Relaxed point defects in Nd3TaO7 (C2221)

Each is one defect in a periodic cell, named by the atoms that it adds and removes. Nearby atoms may have rearranged, and its site needn't be the most stable one. Unless it was free, the lattice is the bulk crystal's, which may come from another functional.

Ca in place of one Nd atom (CaNd17O42Ta6, charge +3), loosely relaxed in r2SCAN:
66
Lattice="3.8834 -5.4315 -7.6643 3.8834 5.4315 -7.6643 7.7667 0 7.6643" pbc="T T T"
Nd 7.53 -0.223 -11.311
O 11.742 0.644 -9.633
Nd 5.768 2.488 -9.636
O 7.734 -1.596 -9.466
Nd 5.879 -2.946 -9.434
O 7.794 1.304 -9.434
O 10.456 -1.418 -7.975
O 6.427 3.974 -7.935
O 5.376 -1.334 -7.749
Ta 11.766 -0.026 -7.684
Nd 7.41 0.033 -7.56
O 6.299 -4.257 -7.422
O 5.332 1.34 -7.43
O 10.444 1.369 -7.399
Nd 9.857 -2.483 -5.867
Ca 6.256 -2.682 -5.825
O 7.929 -1.267 -5.768
O 11.743 -0.652 -5.766
O 3.698 -0.455 -5.754
Nd 5.953 2.933 -5.768
Nd 9.671 2.892 -5.774
O 7.795 1.569 -5.724
O 3.844 4.094 -5.725
O 4.336 -3.691 -5.192
O 8.054 -3.781 -4.43
O 5.367 1.22 -4.065
O 10.224 1.309 -4.052
O 13.217 1.255 -4.127
O 2.4 1.407 -4.005
O 4.372 -2.967 -3.884
Nd 8.103 0.039 -3.868
Ta 3.774 0.121 -3.889
Ta 7.867 5.307 -3.855
O 5.171 -1.678 -3.843
Ta 11.712 -0.024 -3.848
O 10.221 -1.358 -3.655
O 2.341 -1.254 -3.621
O 9.465 4.33 -3.641
O 6.181 4.398 -3.617
O 13.131 -1.368 -3.536
O 11.603 -4.076 -2.003
O 7.727 -1.469 -1.983
O 7.813 1.457 -1.956
Nd 9.586 -2.873 -1.92
O 3.91 0.51 -1.928
O 11.711 0.619 -1.94
Nd 5.711 2.476 -1.915
Nd 9.909 2.466 -1.876
O 11.72 3.893 -1.895
Nd 5.992 -2.981 -1.777
O 10.281 -1.404 -0.311
O 5.461 -1.368 -0.224
O 9.403 4.1 -0.246
Nd 11.527 5.294 -0.14
Ta 3.888 -0.084 -0.021
Nd 7.64 0.009 -0.026
Ta 11.639 -0.014 0.001
O 9.493 -4.183 0.223
O 5.394 1.281 0.178
O 10.132 1.289 0.189
Nd 9.95 -2.497 1.859
O 7.916 -1.464 1.853
O 3.925 -0.778 1.914
Nd 9.549 2.889 1.872
O 7.703 1.439 2.02
Nd 8.039 -0.093 3.815

Ca in place of one Nd atom (CaNd17O42Ta6, charge +2, atomic moments summing to 0.9 μB), loosely relaxed in r2SCAN:
66
Lattice="3.8834 -5.4315 -7.6643 3.8834 5.4315 -7.6643 7.7667 0 7.6643" pbc="T T T"
Nd 7.941 -0.094 -11.346
Nd 5.738 2.524 -9.656
O 7.753 -1.48 -9.562
O 11.665 0.629 -9.585
Nd 5.895 -2.887 -9.55
O 7.795 1.425 -9.51
O 10.288 -1.381 -7.921
O 5.449 -1.285 -7.827
Ta 11.648 -0.015 -7.66
Ta 3.958 -0.005 -7.648
Nd 7.554 0.013 -7.6
O 5.392 1.355 -7.446
O 10.311 1.366 -7.385
O 5.385 -3.964 -7.012
O 4.295 -3.872 -6.189
Nd 9.817 -2.526 -5.777
O 11.72 -0.642 -5.752
O 7.814 -1.303 -5.668
O 3.888 -0.59 -5.735
O 7.786 1.563 -5.737
Nd 9.627 2.928 -5.702
Nd 5.932 2.96 -5.742
O 3.838 4.122 -5.743
Ca 5.831 -2.253 -5.436
O 9.107 -4.077 -4.127
O 13.289 1.244 -4.138
O 10.237 1.321 -4.072
O 5.183 1.406 -4.083
O 6.171 -4.132 -4.018
O 2.282 1.311 -4.029
Ta 7.733 -5.416 -3.834
Ta 3.857 0.024 -3.812
Nd 8.097 0.034 -3.824
Ta 11.743 -0.015 -3.837
O 2.317 -1.323 -3.69
O 10.216 -1.304 -3.633
O 6.202 4.109 -3.594
O 9.092 4.052 -3.597
O 13.083 -1.407 -3.547
O 5.168 -1.321 -3.416
O 11.658 -4.087 -1.979
Nd 9.608 -2.969 -1.981
O 7.832 -1.508 -1.968
O 11.636 3.88 -2.038
Nd 6.013 -2.952 -1.906
O 11.734 0.633 -1.936
O 3.74 0.66 -1.865
O 7.75 1.385 -1.87
Nd 5.674 2.49 -1.909
Nd 9.831 2.503 -1.939
O 10.269 -1.358 -0.279
O 2.348 -1.162 -0.266
O 9.287 4.067 -0.256
O 5.502 -1.212 -0.224
Nd 11.38 5.229 -0.194
Nd 8.123 -0.078 -0.056
Ta 3.999 -0.142 -0.022
O 9.369 -4.183 0.197
O 10.216 1.298 0.222
O 4.696 1.59 0.326
O 7.727 1.425 1.793
Nd 9.907 -2.545 1.87
O 7.921 -1.504 1.852
O 3.83 -0.648 1.888
Nd 9.567 2.898 1.926
Nd 8.015 -0.011 3.758

Ca in place of one Nd atom (CaNd35O84Ta12, charge -1), relaxed in r2SCAN:
132
Lattice="11.6501 5.4315 0 0 10.863 7.6643 0 -10.863 7.6643" pbc="T T T"
O 2.503 1.335 0.277
Nd 5.933 2.928 1.844
O 0.001 -1.411 1.919
O 3.888 -0.632 1.912
O 0.01 1.479 1.921
O 7.759 1.49 1.905
O 3.871 4.021 1.906
O 7.761 4.802 1.913
Ca 1.853 2.848 1.966
Nd 9.565 2.928 1.979
O 1.353 -4.069 3.526
O 5.263 1.352 3.531
O 9.103 6.802 3.528
O 10.096 1.31 3.648
O 2.356 1.299 3.67
O 6.199 6.734 3.657
Ta 0.004 -5.429 3.833
Nd 0.285 0.035 3.804
Ta 3.887 0.014 3.822
Nd 8.005 0.008 3.825
Ta 0.039 5.418 3.819
Nd 4.081 5.409 3.806
Ta 7.758 5.436 3.827
O 2.344 -1.318 3.998
O 6.2 4.124 3.995
O 10.119 9.553 4.016
O 5.228 -1.375 4.134
O 1.364 4.082 4.136
O 9.089 4.061 4.134
Nd 1.802 -2.917 5.68
Nd 9.564 -2.917 5.684
O -0.001 -1.479 5.744
O 7.757 -1.488 5.738
O 3.896 0.635 5.748
O 11.638 0.644 5.738
O -0.001 1.412 5.747
O 7.766 1.406 5.745
Nd 5.694 2.511 5.678
O 7.751 6.067 5.747
O 3.874 6.831 5.749
Nd 1.804 7.942 5.682
Nd 9.569 7.941 5.677
O 7.764 9.371 5.742
O 11.649 11.508 5.749
O 3.872 -4.035 5.754
Nd 5.943 -2.919 5.817
Nd 2.076 2.518 5.786
Nd 9.843 2.516 5.806
O 3.885 3.942 5.754
Nd 5.944 7.941 5.811
O 6.433 -6.801 7.351
O 2.536 -1.36 7.356
O 10.259 -1.351 7.36
O 6.412 4.064 7.362
O 2.543 9.476 7.362
O 10.291 9.499 7.358
O 1.498 -6.728 7.468
O 5.437 -1.307 7.496
O 1.54 4.121 7.485
O 9.31 4.129 7.487
O 5.434 9.551 7.49
Nd 3.556 -5.463 7.687
Ta 7.766 -5.427 7.663
Nd 11.418 -5.4 7.688
Ta 3.881 0.006 7.659
Nd 7.539 -0.008 7.666
Ta 11.625 -0.006 7.668
Nd 3.623 5.428 7.659
Ta 7.753 5.432 7.662
Nd 11.391 5.43 7.653
Ta 3.855 10.873 7.663
Nd 7.497 10.863 7.659
Ta 11.637 10.866 7.654
O 1.516 -4.105 7.838
O 9.325 -4.117 7.833
O 5.44 1.309 7.836
O 1.546 6.738 7.838
O 9.308 6.744 7.833
O 5.419 12.174 7.831
O 10.262 1.377 7.939
O 6.438 -4.053 7.971
O 2.539 1.371 7.964
O 6.41 6.796 7.97
O 10.299 12.233 7.97
Nd 2.079 -2.506 9.511
Nd 9.904 -2.51 9.523
Nd 5.958 2.918 9.513
Nd 2.075 8.349 9.516
Nd 9.841 8.358 9.511
O 3.876 -3.941 9.564
Nd 5.701 -2.517 9.646
O 7.782 -1.412 9.585
O 3.887 -0.631 9.577
O 11.599 -0.559 9.575
O 7.762 1.485 9.587
Nd 1.804 2.92 9.642
Nd 9.58 2.904 9.642
O 3.881 4.022 9.581
O 11.648 4.027 9.576
O 7.767 4.795 9.578
O 3.88 6.912 9.581
O 11.645 6.919 9.575
Nd 5.683 8.357 9.646
O 7.763 9.456 9.577
O 11.649 10.229 9.576
O 1.374 -4.061 11.198
O 5.227 1.372 11.19
O 9.11 6.802 11.186
O 2.33 1.31 11.323
O 10.105 1.319 11.335
O 6.213 6.738 11.324
Nd 0.252 -0.001 11.498
Ta 3.89 0.003 11.493
Nd 8.05 -0.003 11.495
Nd 4.131 5.43 11.504
Ta 7.773 5.433 11.494
O 2.333 -1.305 11.664
O 6.216 4.123 11.667
O 10.095 9.556 11.664
O 5.228 -1.367 11.797
O 1.343 4.064 11.798
O 9.117 4.071 11.8
Nd 5.689 2.511 13.346
O 0.005 -1.48 13.41
O 3.884 0.631 13.405
O 7.767 1.407 13.412
O 3.877 3.936 13.417
O 7.764 6.069 13.408
O 11.639 6.842 13.402
Nd 2.062 2.514 13.496
Nd 9.847 2.518 13.478
O 9.325 4.133 15.162
